Relaxed surfaces of MoWTeSe3 (Cm)

Miller indices refer to the conventional cell with roughly a = 11.5 Å, b = 6.7 Å, c = 15.0 Å, beta = 90.0°. A slab's termination, or an adsorbate's site, needn't be the most stable one. Unless it was free, the lattice is the bulk crystal's, which may come from another functional.

A (001) slab (4 Mo, 12 Se, 4 Te and 4 W atoms), relaxed in r2SCAN with the first 8 atoms held:
24
Lattice="6.7437 0 0 -3.3619 5.846 0 0 0 25.3379" pbc="T T F"
Se 0.009 1.948 10.877
Se 1.698 4.868 10.877
Te 3.386 1.942 11.151
Te -1.673 4.869 11.155
Se 0 0 14.688
Se -1.677 2.917 14.691
Se 1.694 2.921 14.691
Se 0.017 5.845 14.691
Te 0.014 1.939 7.369
Te 1.708 4.868 7.369
Se 3.38 1.946 7.659
Se -1.671 4.868 7.653
W -1.666 2.921 9.263
W 1.693 2.922 9.265
Mo -3.355 5.842 9.262
W 0.019 5.834 9.263
Mo 0.008 1.939 16.33
W 3.379 1.947 16.326
Mo -1.68 4.873 16.326
Mo 1.705 4.872 16.33
Se 3.374 0.002 17.963
Se 1.699 2.919 17.965
Se 5.062 2.92 17.963
Se -3.357 5.843 17.968
